Relaxed surfaces of Al3ZnSAs3 (Pmn21)

Miller indices refer to the conventional cell with roughly a = 7.9 Å, b = 6.8 Å, c = 6.5 Å. A slab's termination, or an adsorbate's site, needn't be the most stable one. Unless it was free, the lattice is the bulk crystal's, which may come from another functional.

A (010) slab (12 Al, 12 As, 4 S and 4 Zn atoms), relaxed in r2SCAN:
32
Lattice="6.4964 0 0 0 7.9106 0 0 0 25.5237" pbc="T T F"
As 5.851 0 6.64
S 5.635 3.955 7.152
Zn 3.645 0 7.433
Al 3.477 3.955 7.728
Al 6.375 1.869 8.107
Al 6.375 6.042 8.107
As 2.362 1.923 8.167
As 2.362 5.987 8.167
Al 3.189 1.962 10.493
As 5.63 1.968 10.451
Al 3.189 5.948 10.493
As 5.63 5.942 10.451
S 2.359 0 11.565
Al 6.465 0 11.552
Zn 6.468 3.955 11.553
As 2.408 3.955 11.69
As 5.656 0 13.834
Zn 3.22 0 13.971
Al 3.217 3.955 13.971
S 5.608 3.955 13.959
Al 6.437 1.993 15.031
Al 6.437 5.918 15.031
As 2.381 1.987 15.072
As 2.381 5.924 15.072
As 5.61 2.032 17.357
Al 3.127 2.086 17.417
Al 3.127 5.824 17.417
As 5.61 5.879 17.357
Al 0.229 0 17.796
Zn 0.397 3.955 18.09
S 2.387 0 18.372
As 2.602 3.955 18.883

A (100) slab (12 Al, 12 As, 4 S and 4 Zn atoms), relaxed in r2SCAN with the first 16 atoms held:
32
Lattice="6.4964 0 0 0 6.8606 0 0 0 27.7913" pbc="T T F"
As 2.42 2.277 10.925
Al 6.478 2.292 10.934
Al 3.23 4.568 10.932
As 5.668 4.584 10.941
Al 3.277 1.21 12.911
S 5.661 1.219 12.911
Zn 0.022 5.715 12.911
As 2.457 5.792 12.911
As 2.42 2.277 14.896
Al 6.478 2.292 14.887
Al 3.23 4.568 14.889
As 5.668 4.584 14.881
Zn 3.27 1.146 16.866
As 5.705 1.069 16.866
S 2.413 5.641 16.866
Al 0.029 5.65 16.866
As 2.445 2.133 6.662
As 5.691 4.669 6.776
Al 0.235 2.595 7.415
Al 3.458 4.112 7.458
Zn 3.219 1.248 8.823
S 2.416 5.618 8.948
Al 6.48 5.619 8.882
As 5.682 1.063 8.983
As 2.413 2.332 18.862
Al 6.467 2.272 18.853
Al 3.232 4.634 18.926
As 5.679 4.569 18.868
Al 3.515 0.809 20.311
Zn 0.341 6.051 20.36
S 5.688 1.211 20.738
As 2.576 5.644 21.042

A (210) slab (18 Al, 18 As, 6 S and 6 Zn atoms), relaxed in r2SCAN:
48
Lattice="6.4964 0 0 0 15.8381 0 0 0 22.0112" pbc="T T F"
As 2.501 2.97 6.64
As 2.601 6.975 6.736
As 2.461 10.881 6.757
S 2.403 14.764 7.038
Al 0.329 2.954 7.485
Zn 0.387 6.874 7.479
Al 0.288 10.857 7.632
Al 0.282 14.813 7.6
Al 3.111 4.933 7.954
Zn 3.093 1.096 8.061
As 5.6 4.949 8.108
Al 3.136 8.907 8.059
Al 3.069 12.827 8.111
As 5.548 12.847 8.112
As 5.589 0.953 8.151
S 5.634 8.948 8.227
S 2.345 4.891 10.342
As 2.343 0.986 10.403
Al 6.454 4.892 10.398
As 2.363 8.899 10.389
Al 6.391 0.976 10.503
Al 6.413 8.911 10.495
As 2.38 12.939 10.465
Zn 6.425 12.902 10.494
Al 3.143 2.992 11.508
Zn 3.176 6.904 11.517
As 5.628 6.867 11.546
Al 3.165 10.896 11.516
As 5.591 2.982 11.608
As 5.611 10.907 11.622
Al 3.206 14.914 11.613
S 5.593 14.915 11.669
S 2.386 10.858 13.784
As 2.341 3.015 13.86
As 2.299 6.959 13.899
Al 6.317 6.979 13.9
As 2.352 14.857 13.903
Zn 6.341 2.872 13.951
Al 6.384 10.899 13.952
Al 6.359 14.873 14.057
Al 3.53 4.994 14.411
Al 3.536 8.949 14.379
Al 3.577 1.014 14.526
Zn 3.635 12.932 14.533
S 5.651 5.043 14.973
As 5.709 8.925 15.255
As 5.849 12.831 15.275
As 5.749 0.998 15.372

A (120) slab (24 Al, 24 As, 8 S and 8 Zn atoms), relaxed in r2SCAN:
64
Lattice="6.4964 0 0 0 17.2447 0 0 0 25.8817" pbc="T T F"
As 2.405 3.776 6.958
S 5.59 1.339 7.098
As 5.694 8.067 7.406
Al 3.38 1.704 7.581
Al 0.215 3.212 7.755
As 2.503 10.561 7.829
As 5.792 14.784 8.103
Al 3.52 8.473 8.255
Zn 0.243 10.004 8.356
Al 6.351 17.017 8.802
As 2.341 17.185 8.757
Zn 3.581 15.069 8.867
Al 3.144 4.556 9.206
As 5.599 4.6 9.315
Al 6.464 6.894 9.349
S 2.375 6.766 9.461
Al 3.215 11.342 10.006
S 5.629 11.376 10.106
Al 6.417 13.673 10.174
As 2.372 13.603 10.33
Al 3.171 0.889 10.884
As 5.617 0.886 10.873
As 2.402 3.212 11.14
Zn 6.447 3.165 11.137
As 5.677 7.701 11.509
Zn 3.242 7.749 11.706
As 2.382 10.006 11.862
Al 6.435 10.011 11.898
Al 3.197 14.461 12.443
As 5.636 14.487 12.372
S 2.355 16.74 12.632
Al 6.457 16.726 12.65
Al 3.209 4.148 13.232
S 5.603 4.133 13.25
Al 6.445 6.412 13.438
As 2.388 6.387 13.51
Al 3.187 10.863 13.984
As 5.631 10.867 14.02
Zn 6.49 13.125 14.176
As 2.429 13.173 14.373
As 5.65 0.417 14.742
Zn 3.198 0.464 14.745
As 2.369 2.743 15.009
Al 6.42 2.74 14.998
As 5.62 7.27 15.551
Al 3.169 7.2 15.707
S 2.381 9.497 15.775
Al 6.463 9.531 15.876
S 5.623 14.107 16.421
Al 3.216 13.98 16.533
As 2.351 16.274 16.566
Al 6.392 16.318 16.676
Zn 0.333 5.804 17.015
As 5.589 3.689 17.125
Al 3.102 3.857 17.08
Zn 3.491 10.869 17.525
Al 0.272 12.401 17.627
As 2.544 6.09 17.779
Al 3.463 0.417 18.126
As 5.752 10.313 18.053
Al 0.132 1.925 18.3
As 2.446 12.806 18.475
S 2.342 2.29 18.784
As 5.653 17.098 18.924
